Relaxed structures: amorphous SiO2/HfO2 with an oxide layer of 50% Li and 50% Nd

Each slab has the added oxide between SiO2 below and HfO2 above. Learned potentials melted, quenched and relaxed it. DFT then relaxed only its middle, for up to 12 steps.

A slab (Hf24Li4Nd4O104Si24), relaxed in r2SCAN:
160
Lattice="10.5 0 0 0 10.5 0 0 0 28" pbc="T T F"
O 7.792 6.409 5.104
O 9.318 0.576 5.218
O 5.131 6.697 5.212
O 0.735 9.336 5.242
O 4.4 3.028 5.294
O 6.5 4.325 5.257
O 9.634 3.344 5.388
O 7.236 1.981 5.543
O 1.735 3.892 5.479
O 2.828 7.731 5.501
O 10.344 5.91 5.595
Si 6.416 5.857 5.679
Si 8.843 1.992 5.878
Si 5.953 2.95 5.859
O 9.013 8.357 5.857
Si 0.259 4.372 5.998
Si 9.833 9.723 5.954
Si 9.035 6.769 6.059
Si 2.049 9.017 6.099
Si 3.193 3.701 6.207
O 2.794 10.474 6.206
Si 3.943 6.858 6.314
O 3.531 5.275 6.688
O 3.059 2.506 7.33
O 6.294 5.914 7.308
O 9.304 1.963 7.447
O 5.747 2.725 7.448
Si 2.815 0.906 7.559
O 0.318 4.396 7.626
O 8.743 6.346 7.632
O 4.352 7.884 7.551
O 1.593 8.544 7.582
O 9.842 10.011 7.554
O 1.346 0.961 8.25
Si 10.226 0.905 8.281
O 3.918 0.04 8.444
Si 7.461 5.685 8.41
O 7.516 4.09 8.727
Si 4.285 8.968 8.783
Si 6.231 3.141 8.96
O 1.504 6.336 9.038
Si 0.646 4.955 9.092
Si 1.66 7.949 9.073
O 5.732 9.01 9.494
O 3.068 8.425 9.719
O 9.731 1.031 9.78
O 1.424 3.71 9.787
O 5.206 4.086 9.79
O 6.721 6.266 9.753
O 0.464 8.651 9.886
O 6.592 1.918 9.966
O 9.84 5.341 10.06
O 8.332 8.689 10.25
Si 5.51 5.46 10.62
Si 6.788 8.951 10.703
Si 9.79 8.72 10.963
O 4.181 6.137 11.117
Si 9.88 1.166 11.366
Si 1.583 3.421 11.384
Si 6.912 1.46 11.504
O 6.834 10.35 11.516
Si 10.03 5.702 11.653
O 0.6 2.144 11.782
O 8.497 1.863 11.89
O 9.938 7.356 11.868
O 6.337 7.941 11.855
O 9.96 10.092 11.867
O 0.945 4.891 11.97
O 2.983 3.425 12.075
O 6.372 5.277 12.095
O 6.129 2.034 12.764
O 9.127 5.188 12.845
Si 6.286 6.719 12.893
Nd 3.002 5.519 13.159
O 4.953 6.772 13.838
Nd 7.573 3.662 13.88
Li 7.646 9.341 13.867
O 1.022 6.652 13.992
O 7.441 7.006 13.999
Li 0.329 4.512 14.156
Hf 9.698 6.945 14.53
O 2.06 4.125 14.788
O 6.05 9.56 14.804
Nd 4.905 1.096 14.864
O 9.186 8.917 14.874
O 5.679 3.486 15.119
O 2.991 0.11 15.15
O 9.04 2.594 15.184
Li 10.352 1.284 15.426
O 9.319 5.219 15.454
Hf 5.816 7.724 15.5
Nd 2.126 9.089 16.406
O 6.288 5.886 16.472
Hf 2.221 3.748 16.641
O 0.065 7.532 16.556
O 4.146 7.866 16.617
O 0.604 2.44 16.723
O 3.876 2.512 16.729
Hf 9.405 3.773 16.858
O 7.334 8.068 16.852
Hf 9.125 9.067 16.895
Hf 5.477 4.076 17.026
O 0.153 10.391 16.951
O 7.401 3.277 17.194
O 3.611 5.12 17.206
O 5.573 0.559 17.532
O 0.756 4.856 17.504
O 8.107 10.486 17.845
Li 6.408 9.447 17.894
O 8.903 5.408 18.225
O 2.385 0.065 18.26
Hf 0.196 6.545 18.334
Hf 7.241 6.544 18.299
Hf 4.067 6.726 18.343
Hf 0.648 1.279 18.357
Hf 3.929 1.335 18.371
Hf 7.292 1.656 18.364
O 9.298 2.417 18.732
O 2.119 7.485 18.666
O 2.184 2.624 18.815
O 5.656 5.386 18.782
O 9.17 7.967 18.784
O 5.516 2.71 18.872
O 5.656 7.985 18.875
O 0.394 1.462 20.475
O 3.891 1.463 20.475
O 7.392 1.464 20.477
O 0.394 6.714 20.467
O 3.895 6.715 20.467
O 7.396 6.715 20.469
O 0.394 3.989 20.665
O 3.891 3.989 20.662
O 7.393 3.991 20.665
O 0.394 9.241 20.665
O 3.899 9.242 20.664
O 7.397 9.243 20.661
Hf 2.146 8.126 20.948
Hf 5.647 8.126 20.948
Hf 2.142 2.872 20.957
Hf 5.642 2.875 20.954
Hf 9.142 2.874 20.956
Hf 9.144 8.126 20.951
Hf 0.395 0.209 22.059
Hf 3.897 0.21 22.058
Hf 7.396 0.21 22.058
Hf 0.395 5.462 22.052
Hf 3.893 5.462 22.05
Hf 7.394 5.463 22.052
O 2.142 1.502 22.433
O 5.639 1.507 22.431
O 9.146 1.505 22.431
O 2.143 6.755 22.42
O 5.644 6.758 22.422
O 9.147 6.756 22.424
O 2.144 4.312 22.482
O 5.642 4.317 22.477
O 9.143 4.315 22.48
O 2.147 9.56 22.478
O 5.649 9.563 22.48
O 9.142 9.561 22.483

A slab (Hf24Li4Nd4O104Si24), relaxed in r2SCAN:
160
Lattice="10.5 0 0 0 10.5 0 0 0 28" pbc="T T F"
O 3.676 7.601 5.014
O 3.082 10.198 5.148
O 5.307 5.463 5.229
O 2.122 2.226 5.311
O 2.661 4.949 5.304
O 0.123 4.007 5.506
O 5.762 9.239 5.521
Si 3.829 6.07 5.611
O 0.396 0.261 5.739
Si 4.127 9.036 5.693
O 7.866 4.524 5.763
O 7.292 7.121 5.754
O 8.358 9.813 5.818
Si 1.979 0.696 5.886
O 8.884 2.026 5.864
Si 1.704 3.715 5.867
Si 6.698 5.622 6.11
Si 9.169 3.607 6.188
Si 7.172 8.71 6.187
Si 9.377 0.523 6.316
O 3.804 6.419 7.194
O 4.008 9.13 7.31
O 2.336 0.606 7.481
O 1.901 3.538 7.47
O 6.119 5.39 7.662
O 9.402 3.874 7.773
O 7.287 8.563 7.821
O 9.405 0.626 7.943
O 8.967 6.445 8.057
Si 3.455 10.267 8.305
Si 4.685 5.792 8.385
Si 9.754 5.168 8.678
O 0.86 5.498 8.73
Si 8.414 7.812 8.731
O 4.608 0.813 8.828
Si 2.043 4.335 8.845
O 3.633 4.665 8.999
O 9.701 8.803 8.997
Si 9.698 10.403 9.357
O 4.656 7.002 9.496
O 3.096 9.283 9.571
O 1.447 3.464 10.076
O 0.471 0.487 10.213
O 7.805 7.415 10.175
O 8.447 0.196 10.32
Si 4.942 1.205 10.336
O 9.552 4.769 10.252
O 5.328 2.786 10.439
Si 3.582 7.916 10.406
Li 0.544 6.463 10.754
O 6.014 0.18 10.945
O 2.213 7.161 10.866
Si 0.243 3.935 11.128
O 3.609 0.937 11.193
O 9.945 2.546 11.585
Si 7.467 10.495 11.578
Si 0.393 1.177 11.729
Si 5.16 3.797 11.724
Si 8.343 7.564 11.706
O 4.514 5.226 11.778
O 9.927 7.559 11.819
O 4.209 8.327 11.857
Li 2.667 5.591 12.028
O 6.738 3.903 12.239
O 0.853 4.923 12.185
O 7.715 8.999 12.247
O 1.681 1.964 12.369
Li 8.219 2.689 12.466
Si 3.237 1.627 12.583
O 7.556 6.458 12.624
O 0.014 0.015 12.762
O 7.723 0.967 12.812
O 4.304 2.846 12.812
Nd 1.346 8.347 12.889
Si 7.19 5.042 13.34
Nd 4.969 7.303 13.707
O 3.357 0.626 13.829
O 2.575 6.43 13.913
O 8.469 4.295 14
O 5.989 5.28 14.345
Nd 8.748 10.099 14.432
Li 5.019 3.601 14.518
O 10.451 8.48 14.665
O 6.97 8.62 15.05
O 3.342 3.761 15.221
O 0.153 4.073 15.238
Hf 1.914 5.037 15.188
O 3.851 8.786 15.221
Si 9.117 3.655 15.364
Hf 4.181 0.31 15.558
O 8.476 2.159 15.569
O 5.441 1.907 15.727
O 2.192 6.579 16.68
O 8.436 4.251 16.768
Nd 0.128 7.918 16.774
O 8.859 9.622 16.842
O 8.605 6.867 16.885
O 5.404 7.035 16.935
Hf 7.117 8.208 16.95
O 2.961 1.157 16.964
O 5.413 4.298 16.991
O 5.349 9.725 16.994
Hf 6.867 2.803 17.076
Hf 3.713 3.096 17.131
O 1.978 9.271 17.077
Hf 3.71 8.156 17.204
O 1.914 4.057 17.264
O 7.496 1.31 18.245
O 0.222 1.281 18.349
O 5.119 2.037 18.265
Hf 8.612 5.523 18.407
Hf 1.822 0.099 18.483
Hf 9.114 0.138 18.534
Hf 2.075 5.527 18.536
Hf 5.416 5.61 18.543
O 0.104 5.913 18.586
Hf 5.669 0.226 18.673
O 3.678 6.773 18.803
O 7.072 6.69 18.863
O 7.15 4.061 18.964
O 3.698 4.161 19.026
O 0.195 9.264 19.018
O 7.232 9.362 18.975
O 3.748 9.572 18.983
O 1.945 5.247 20.669
O 5.447 5.249 20.67
O 8.936 5.248 20.672
O 1.943 10.495 20.664
O 5.443 10.498 20.659
O 8.934 10.497 20.661
O 1.947 2.718 20.857
O 5.444 2.721 20.863
O 8.942 2.721 20.86
O 1.946 7.968 20.86
O 5.449 7.967 20.863
O 8.945 7.967 20.86
Hf 0.196 3.834 21.149
Hf 0.195 9.082 21.145
Hf 3.698 9.081 21.144
Hf 7.195 9.083 21.144
Hf 3.696 3.834 21.151
Hf 7.193 3.837 21.154
Hf 1.945 1.245 22.247
Hf 5.444 1.243 22.247
Hf 8.941 1.247 22.246
Hf 1.946 6.497 22.252
Hf 5.447 6.496 22.257
Hf 8.944 6.498 22.256
O 0.196 5.2 22.624
O 3.696 5.2 22.626
O 7.192 5.2 22.634
O 0.188 10.45 22.617
O 3.697 10.447 22.617
O 7.19 10.45 22.618
O 0.196 2.39 22.669
O 3.692 2.39 22.676
O 7.193 2.392 22.677
O 0.196 7.643 22.675
O 3.696 7.642 22.674
O 7.198 7.645 22.679

A slab (Hf24Li4Nd4O104Si24), relaxed in r2SCAN:
160
Lattice="10.5 0 0 0 10.5 0 0 0 28" pbc="T T F"
O 2.317 4.683 5.024
O 4.77 3.497 5.218
O 10.159 4.002 5.187
O 4.715 6.122 5.295
O 7.372 3.883 5.576
Si 3.841 4.795 5.617
O 1.594 2.268 5.798
Si 1.159 3.825 5.813
O 6.919 7.622 5.829
O 6.469 1.469 6.05
Si 6.066 3.047 6.101
Si 8.874 3.632 6.138
O 2.811 0.039 6.17
O 8.157 9.908 6.171
Si 5.41 7.195 6.305
O 8.982 2.022 6.432
O 4.389 8.449 6.373
O 9.612 7.793 6.585
Si 7.846 0.887 6.727
Si 8.081 8.376 6.712
Si 2.26 1.358 6.947
Si 3.17 9.232 7.064
O 3.602 4.779 7.216
O 1.856 8.238 7.23
O 1.033 4.197 7.4
O 8.996 4.578 7.461
O 5.712 3.369 7.673
Si 0.318 7.854 7.706
O 3.384 2.216 7.759
O 5.585 6.609 7.82
O 1.217 0.791 8.05
Si 4.162 3.597 8.158
O 7.768 0.681 8.313
Si 10.361 4.846 8.314
O 7.567 8.204 8.272
O 3.718 9.927 8.44
O 0.245 6.421 8.479
O 10.392 9.069 8.682
Si 6.598 7.04 8.985
Si 0.46 0.039 9.287
O 7.147 5.556 9.482
O 5.601 0.595 9.688
Si 7.058 1.241 9.678
O 10.066 1.396 9.691
O 4.606 4.136 9.651
O 7.024 2.879 9.811
O 10.245 4.167 9.778
Si 4.137 10.485 9.911
Si 6.261 4.282 10.143
O 5.829 7.679 10.223
O 3.26 1.225 10.434
Si 10.392 2.706 10.564
Li 1.604 7.402 10.726
O 1.068 10.03 10.667
O 3.353 6.725 10.939
O 7.833 0.723 10.988
O 4.031 9.302 10.998
O 1.365 2.773 11.182
Li 3.596 4.845 11.153
Si 4.512 7.761 11.201
O 6.244 4.634 11.697
Si 2.689 1.98 11.752
O 9.294 2.827 11.754
O 0.231 7.241 11.989
Nd 8.997 5.671 12.127
O 3.682 3.152 12.233
Si 8.318 1.567 12.309
O 4.993 7.631 12.718
Nd 0.205 9.465 12.716
O 2.257 0.883 12.881
O 7.637 7.142 12.923
O 7.127 2.27 13.086
O 9.089 0.513 13.235
Li 1.135 6.154 13.308
Nd 5.427 3.647 13.66
Si 6.228 7.296 13.691
O 9.926 5.386 14.027
O 6.505 8.674 14.561
Li 7.263 1.183 14.732
O 2.171 5.374 14.663
O 5.753 6.075 14.721
Hf 2.562 0.616 14.856
O 2.909 2.659 14.906
O 1 9.842 14.87
O 4.021 9.926 15.175
O 5.83 2.207 15.371
Si 2.637 4.122 15.489
O 9.161 8.486 15.715
Si 7.596 8.83 15.735
Nd 10.441 5.891 16.08
O 4.052 4.4 16.357
O 7.116 10.27 16.395
O 1.518 3.975 16.727
O 4.126 7.657 16.732
O 9.475 0.796 16.82
O 1.619 0.895 16.79
O 9.358 3.912 16.751
O 1.228 7.793 16.848
O 6.831 7.759 16.8
Hf 5.038 9.477 16.817
Hf 5.393 6.073 16.943
Hf 0.253 9.583 16.852
O 6.578 4.358 17.016
Hf 5.289 2.712 17.131
O 4.477 0.85 17.254
Hf 0.007 2.414 17.347
O 9.018 6.085 18.095
Hf 7.994 0.568 18.342
Hf 8.072 4.243 18.316
Hf 2.626 7.674 18.284
O 9.164 9.3 18.323
O 3.888 5.915 18.418
Hf 2.835 0.776 18.466
Hf 2.626 4.377 18.488
Hf 7.959 7.697 18.533
O 3.763 9.402 18.469
O 6.634 2.265 18.606
O 3.773 2.731 18.587
O 1.297 9.632 18.737
O 9.102 2.412 18.778
O 6.505 6.129 18.823
O 6.597 9.525 18.848
O 1.296 2.493 18.9
O 1.357 5.969 18.875
O 2.454 0.744 20.494
O 7.705 0.737 20.502
O 2.452 4.246 20.498
O 7.703 4.243 20.501
O 7.7 7.742 20.5
O 2.448 7.753 20.496
O 5.18 0.744 20.694
O 10.428 0.745 20.688
O 5.179 4.244 20.695
O 10.427 4.246 20.689
O 5.175 7.744 20.692
O 10.423 7.746 20.689
Hf 1.045 2.495 20.979
Hf 6.295 2.493 20.987
Hf 1.041 5.998 20.98
Hf 6.292 5.996 20.986
Hf 1.044 9.496 20.978
Hf 6.293 9.494 20.985
Hf 3.707 0.743 22.079
Hf 8.962 0.741 22.081
Hf 3.707 4.243 22.082
Hf 8.959 4.243 22.082
Hf 3.704 7.745 22.08
Hf 8.957 7.744 22.082
O 2.416 2.496 22.45
O 4.856 2.493 22.508
O 7.668 2.496 22.457
O 10.108 2.493 22.502
O 2.412 5.999 22.451
O 4.853 5.995 22.508
O 7.666 5.996 22.456
O 10.106 5.995 22.505
O 2.415 9.5 22.451
O 4.855 9.492 22.507
O 7.666 9.493 22.458
O 10.108 9.494 22.505

A slab (Hf24Li4Nd4O104Si24), relaxed in r2SCAN:
160
Lattice="10.5 0 0 0 10.5 0 0 0 28" pbc="T T F"
O 1.498 8.148 5.008
O 4.139 8.991 5.137
O 9.318 9.075 5.109
O 3.448 6.298 5.427
O 6.758 9.815 5.377
Si 2.994 7.885 5.611
Si 0.307 8.926 5.799
O 0.81 10.486 5.902
Si 8.231 9.89 6.036
Si 5.265 9.789 6.063
O 5.073 0.924 6.238
O 8.931 0.849 6.427
O 4.364 3.748 6.468
O 0.397 2.699 6.68
Si 3.603 5.219 6.688
Si 0.012 1.104 6.79
Si 4.455 2.186 7.075
O 2.082 4.79 7.119
O 2.825 8.132 7.218
O 10.45 8.149 7.217
O 2.952 1.601 7.273
O 5.263 8.869 7.441
O 8.076 9.159 7.469
Si 1.056 3.74 7.788
O 4.382 6.175 7.796
O 8.307 6.559 7.888
Si 9.045 8.014 8.046
Si 4.171 7.804 8.077
O 0.596 0.721 8.288
O 5.297 2.321 8.474
Si 2.056 1.378 8.606
O 6.665 4.502 8.589
O 10.365 4.466 8.595
O 1.813 2.936 8.979
Si 7.563 5.731 9.035
Si 6.061 3.301 9.519
O 6.551 6.839 9.613
O 1.416 7.658 9.606
O 4.255 8.143 9.662
O 8.994 8.247 9.67
O 2.704 0.709 9.931
Si 10.037 4.538 10.238
O 8.513 5.206 10.241
Li 1.77 9.267 10.377
O 6.935 2.424 10.503
O 5.096 4.189 10.494
O 2.862 5.467 10.51
Si 5.547 7.673 10.515
Si 1.686 6.607 10.711
O 6.515 8.935 10.938
Si 8.155 8.566 10.997
O 10.139 3.217 11.112
O 0.417 5.64 11.119
Li 5.992 0.895 11.22
Si 4.158 5.15 11.373
Li 8.538 2.329 11.471
Si 2.816 1.117 11.569
O 5.049 6.592 11.625
O 8.908 9.869 11.599
O 2.261 7.419 12.032
O 4.343 1.032 12.054
O 8.16 7.389 12.146
O 1.845 10.355 12.087
O 2.208 2.438 12.265
Nd 6.706 5.008 12.838
O 4.267 4.545 12.851
O 7.945 1.22 13.109
Si 8.786 10.363 13.138
O 8.597 3.878 13.16
Nd 0.566 3.809 13.337
Si 2.258 7.45 13.628
O 10.262 0.176 13.72
Si 1.378 10.324 13.666
Si 7.989 7.725 13.787
O 7.792 9.337 13.932
Nd 4.01 2.439 14.08
O 1.261 6.219 14.091
O 1.408 8.765 14.129
O 6.808 6.788 14.275
O 9.494 7.591 14.364
Hf 8.111 2.604 14.547
O 3.593 7.549 14.454
O 2.443 0.571 14.586
O 6.288 3.54 14.628
O 2.37 3.634 15.01
Si 0.003 6.576 15.106
O 9.982 2.705 15.2
O 9.785 5.182 15.217
Li 5.061 6.74 15.196
Nd 2.918 9.078 16.298
O 0.487 7.381 16.434
O 4.523 2.625 16.611
O 7.827 2.591 16.64
O 4.543 5.205 16.727
O 4.892 7.821 16.725
O 4.797 10.438 16.733
O 0.806 10.155 16.848
Hf 2.873 3.955 16.901
Hf 9.638 3.954 16.92
O 7.87 5.061 16.923
O 7.979 7.855 16.851
O 8.049 10.368 16.869
Hf 6.176 3.847 17.098
O 1.017 4.78 17.092
Hf 9.66 9.025 17.25
Hf 6.34 9.069 17.312
O 2.496 2.302 18.02
O 9.905 2.282 18.145
O 2.65 7.543 18.111
Hf 4.45 1.207 18.234
Hf 8.014 1.28 18.314
Hf 4.489 6.553 18.329
Hf 1.025 0.969 18.366
Hf 1.028 6.375 18.365
Hf 7.973 6.463 18.391
O 6.212 2.391 18.527
O 9.809 7.627 18.669
O 2.853 5.113 18.803
O 6.169 5.114 18.779
O 9.661 5.09 18.782
O 6.275 7.672 18.785
O 2.815 10.409 18.776
O 6.277 10.407 18.839
O 9.685 10.332 18.855
O 1.003 1.022 20.469
O 4.488 1.014 20.464
O 8.008 1.016 20.469
O 1.004 6.271 20.464
O 4.504 6.267 20.467
O 7.986 6.27 20.469
O 0.998 3.748 20.667
O 4.497 3.738 20.651
O 7.992 3.744 20.657
O 1.003 8.994 20.656
O 4.501 8.99 20.658
O 8.004 8.994 20.666
Hf 2.751 4.861 20.948
Hf 9.745 4.859 20.949
Hf 2.751 10.112 20.95
Hf 6.251 10.105 20.948
Hf 6.243 4.863 20.952
Hf 9.754 10.113 20.956
Hf 4.495 2.274 22.045
Hf 7.995 2.277 22.047
Hf 1.003 7.527 22.047
Hf 0.999 2.275 22.053
Hf 4.5 7.523 22.051
Hf 7.999 7.523 22.053
O 2.747 0.983 22.425
O 6.245 0.983 22.411
O 9.753 0.985 22.427
O 2.752 6.234 22.419
O 6.245 6.231 22.43
O 9.748 6.234 22.416
O 2.752 3.426 22.476
O 6.242 3.424 22.476
O 9.741 3.424 22.475
O 2.75 8.676 22.477
O 6.249 8.673 22.478
O 9.755 8.674 22.479

A slab (Hf24Li4Nd4O104Si24), relaxed in r2SCAN:
160
Lattice="10.5 0 0 0 10.5 0 0 0 29" pbc="T T F"
O 9.98 6.447 5.42
O 8.835 9.25 5.441
O 8.344 1.584 5.847
O 1.002 4.284 5.766
Si 9.176 7.733 6.058
O 4.013 0.08 6.221
O 3.7 4.014 6.183
O 8.813 4.104 6.161
O 5.351 8.254 6.214
O 2.123 1.965 6.287
Si 10.143 5.045 6.26
O 7.734 7.048 6.25
Si 8.335 0.041 6.369
O 6.27 3.27 6.432
Si 2.203 3.553 6.592
O 1.362 9.98 6.645
Si 7.845 2.907 6.683
O 6.756 10.362 6.709
O 5.545 5.747 6.802
Si 5.262 9.753 6.838
Si 2.582 0.539 6.874
Si 6.294 7.138 6.931
Si 5.084 4.227 7
O 10.095 8.07 7.355
O 9.394 0.018 7.624
Si 0.196 9.522 7.71
O 10.331 5.324 7.862
O 1.98 3.914 8.18
O 7.871 2.614 8.297
O 4.989 9.603 8.425
O 2.798 0.661 8.473
O 6.611 7.559 8.479
O 4.756 4.007 8.569
Si 0.583 4.335 8.909
O 10.26 2.956 9.082
O 0.914 9.46 9.159
Si 8.829 2.426 9.579
Li 5.487 6.742 9.601
Si 2.069 10.477 9.763
Li 7.355 8.534 9.865
Si 4.949 9.702 10.033
Si 4.868 4.208 10.14
O 0.86 5.143 10.255
O 6.266 5.065 10.271
O 9.112 1.035 10.376
O 8.795 5.662 10.488
O 6.081 0.103 10.639
O 3.382 9.945 10.576
O 5.177 8.2 10.731
O 1.25 0.868 10.826
O 8.019 3.189 10.778
O 3.795 5.228 10.8
O 4.92 2.824 10.982
Si 7.628 4.747 11.083
Si 10.258 5.78 11.264
Li 7.068 1.358 11.465
Si 10.284 0.831 11.555
O 10.418 7.291 11.67
O 7.371 7.867 12.031
Si 5.757 7.96 12.275
O 9.889 9.996 12.306
Si 3.804 5.589 12.432
O 10.328 2.105 12.548
O 10.128 4.742 12.486
Si 4.792 2.704 12.622
O 7.339 4.891 12.654
O 5.099 6.535 12.691
Li 3.988 10.308 12.653
Hf 9.14 8.235 12.949
O 2.474 6.18 13.014
O 4.16 4.121 13.122
O 3.875 1.572 13.247
O 6.352 2.549 13.162
O 5.306 9.089 13.321
Si 10.169 3.451 13.444
Si 7.211 3.805 13.868
O 8.719 3.319 14.198
O 0.915 3.699 14.422
O 9.742 6.983 14.416
O 8.243 9.03 14.59
Nd 1.487 6.205 15.028
O 1.066 8.63 15.009
O 6.377 4.368 15.103
Nd 2.805 2.631 15.162
Nd 6.132 9.2 15.546
O 3.354 4.813 15.726
O 1.218 0.959 15.928
Hf 9.623 8.324 16.003
O 4.004 0.169 16.099
O 8.94 0.788 16.123
O 5.606 7.199 16.241
Hf 5.166 5.342 16.367
Hf 2.142 9.537 16.38
Si 10.33 1.456 16.604
O 2.839 7.676 16.854
O 10.406 3.033 16.954
O 10.174 6.63 17.049
O 7.972 8.836 17.221
O 0.407 9.239 17.394
O 3.342 2.533 17.488
O 6.531 1.931 17.67
Hf 7.983 0.513 17.968
Hf 4.416 0.817 17.983
O 6.051 4.787 18.032
O 5.97 9.991 18.078
O 10.116 1.003 18.224
O 3.537 5.441 18.525
O 2.933 9.972 18.463
Hf 3.247 7.368 18.75
O 8.807 4.517 18.93
Hf 10.098 6.096 18.897
Hf 10.195 3.002 18.991
O 1.041 4.585 19.038
Hf 6.764 3.364 19.068
Hf 2.939 3.628 19.11
Hf 6.999 8.434 19.096
Nd 0.704 9.918 19.481
O 8.359 2.081 19.578
O 4.838 2.361 19.597
O 8.503 7.173 19.614
O 1.349 7.389 19.569
O 5.092 7.605 19.553
O 8.287 9.897 19.561
O 1.505 2.08 19.658
O 10.193 3.408 21.249
O 3.192 3.407 21.253
O 6.696 3.411 21.255
O 3.207 8.661 21.26
O 6.702 8.662 21.265
O 10.198 8.657 21.262
O 10.198 0.883 21.444
O 3.198 6.137 21.448
O 10.198 6.137 21.448
O 3.198 0.885 21.45
O 6.698 0.888 21.456
O 6.698 6.138 21.455
Hf 1.447 2.002 21.734
Hf 4.947 2.003 21.741
Hf 8.449 2.003 21.738
Hf 1.449 7.253 21.742
Hf 4.949 7.254 21.747
Hf 8.45 7.256 21.748
Hf 3.194 4.667 22.834
Hf 6.696 4.668 22.839
Hf 10.196 4.666 22.832
Hf 3.199 9.919 22.842
Hf 6.7 9.92 22.846
Hf 10.2 9.921 22.84
O 1.445 3.377 23.203
O 4.945 3.377 23.208
O 8.447 3.379 23.206
O 1.452 8.628 23.211
O 4.95 8.63 23.216
O 8.45 8.629 23.219
O 1.446 0.57 23.265
O 4.946 0.57 23.27
O 8.453 0.571 23.267
O 1.447 5.817 23.263
O 4.944 5.817 23.27
O 8.449 5.818 23.267

A slab (Hf24Li4Nd4O104Si24), relaxed in r2SCAN:
160
Lattice="10.5 0 0 0 10.5 0 0 0 28" pbc="T T F"
O 6.786 10.088 5.044
O 9.535 0.22 5.249
O 4.285 0.281 5.237
O 1.712 0.873 5.172
O 4.627 8.132 5.303
O 7.779 2.079 5.603
O 3.583 2.873 5.596
O 4.343 5.45 5.55
O 2.183 6.984 5.618
Si 5.308 9.598 5.654
Si 8.001 0.454 5.782
Si 3.167 1.306 5.804
O 9.868 6.897 5.928
Si 0.483 0.132 5.984
Si 3.774 6.914 6.015
O 8.024 4.979 6.195
O 0.832 9.074 6.257
Si 4.42 4.039 6.378
Si 0.841 7.464 6.406
Si 7.532 3.424 6.527
O 5.934 3.531 6.585
Si 8.569 6.41 6.817
O 7.524 7.674 7.059
O 5.565 9.463 7.251
O 7.997 10.326 7.311
O 0.487 0.898 7.43
O 3.092 1.121 7.41
O 3.866 6.94 7.659
Si 7.041 9.083 7.813
O 8.294 2.97 7.878
O 3.903 4.361 7.893
O 1.005 6.893 7.93
O 9.058 6.115 8.328
Si 1.804 0.98 8.375
Si 3.947 5.738 8.766
Si 0.053 6.037 8.942
O 5.602 5.794 9.022
O 0.485 4.498 9.071
O 2.212 10.216 9.292
O 1.595 2.217 9.408
O 7.021 8.878 9.406
Si 8.093 2.927 9.466
O 6.906 1.919 9.946
O 9.514 2.396 9.968
O 7.753 4.422 10.019
Si 0.445 3.187 10.059
O 3.313 5.643 10.249
Si 6.533 5.458 10.268
O 0.107 6.708 10.402
Si 2.151 10.076 10.887
O 6.978 6.819 11.005
Si 7.273 8.569 11
O 0.799 9.219 11.153
Si 6.738 1.134 11.351
O 5.602 4.676 11.396
O 7.614 10.305 11.448
O 5.158 0.638 11.537
Si 10.388 7.895 11.456
O 8.84 8.331 11.482
O 3.396 9.137 11.487
Li 3.627 2.059 11.562
O 0.511 3.591 11.588
Si 3.957 5.09 11.722
O 2.194 0.831 11.875
O 5.962 8.65 12.093
O 3.255 3.76 12.233
Si 4.739 9.69 12.235
O 7.087 2.201 12.537
Li 9.819 4.819 12.478
O 4.302 6.226 12.797
O 0.375 7.544 12.924
Li 8.777 9.676 12.923
O 8.3 5.905 13.172
Hf 6.368 5.927 13.282
Nd 1.37 2.912 13.604
O 10.243 0.18 13.659
Nd 1.605 9.455 13.723
O 4.341 9.926 13.821
Si 6.531 2.521 14.033
O 5 1.973 14.103
O 0.294 4.716 14.175
O 6.483 4.115 14.389
Nd 9.829 6.579 14.76
O 8.311 9.171 14.83
Si 4.259 0.754 14.883
O 2.67 1.07 14.931
O 7.437 1.709 15.106
O 6.219 6.592 15.115
Hf 9.187 0.439 15.311
O 0.953 8.186 15.449
O 0.099 2.028 15.582
O 5.084 0.466 16.259
Hf 6.657 5.066 16.513
Nd 6.797 8.445 16.543
O 8.285 6.52 16.762
O 10.423 10.251 16.88
Hf 1.376 1.533 17
O 2.447 3.237 17.038
O 7.972 3.451 17.034
O 7.846 0.086 17.072
O 5.393 3.511 17.096
O 2.536 10.275 17.129
O 2.574 6.894 17.184
Hf 6.665 1.801 17.307
Hf 1.465 8.573 17.302
Li 1.772 5.091 17.52
O 5.614 6.186 17.705
O 5.059 8.747 18.082
O 10.416 5.109 18.19
O 10.439 1.788 18.441
Hf 3.844 3.219 18.47
Hf 3.985 6.953 18.547
O 10.435 8.31 18.532
Hf 9.197 10.29 18.546
Hf 4.005 10.358 18.538
Hf 9.28 3.463 18.576
Hf 9.168 6.689 18.593
O 5.221 1.505 18.682
O 7.971 8.581 18.91
O 2.682 1.572 19.015
O 7.934 1.64 19.016
O 3.106 5.051 19.025
O 7.958 5.083 19.108
O 2.732 8.645 19.104
O 3.906 3.341 20.681
O 9.157 3.337 20.677
O 3.907 6.84 20.679
O 9.156 6.836 20.678
O 3.906 10.338 20.68
O 9.156 10.336 20.678
O 1.378 3.337 20.876
O 6.629 3.337 20.875
O 1.379 6.839 20.874
O 6.627 6.837 20.873
O 1.378 10.339 20.875
O 6.627 10.337 20.873
Hf 2.491 1.588 21.164
Hf 7.741 1.587 21.16
Hf 2.491 5.09 21.164
Hf 7.742 5.087 21.16
Hf 2.492 8.589 21.163
Hf 7.741 8.588 21.16
Hf 5.156 3.337 22.265
Hf 10.404 3.337 22.264
Hf 5.155 6.836 22.264
Hf 10.403 6.836 22.263
Hf 5.155 10.336 22.265
Hf 10.405 10.336 22.264
O 3.857 1.59 22.638
O 9.107 1.59 22.635
O 3.857 5.094 22.639
O 9.107 5.089 22.636
O 3.858 8.59 22.639
O 9.107 8.588 22.635
O 1.049 1.586 22.688
O 6.299 1.587 22.686
O 1.048 5.087 22.686
O 6.299 5.086 22.686
O 1.049 8.587 22.687
O 6.3 8.586 22.683
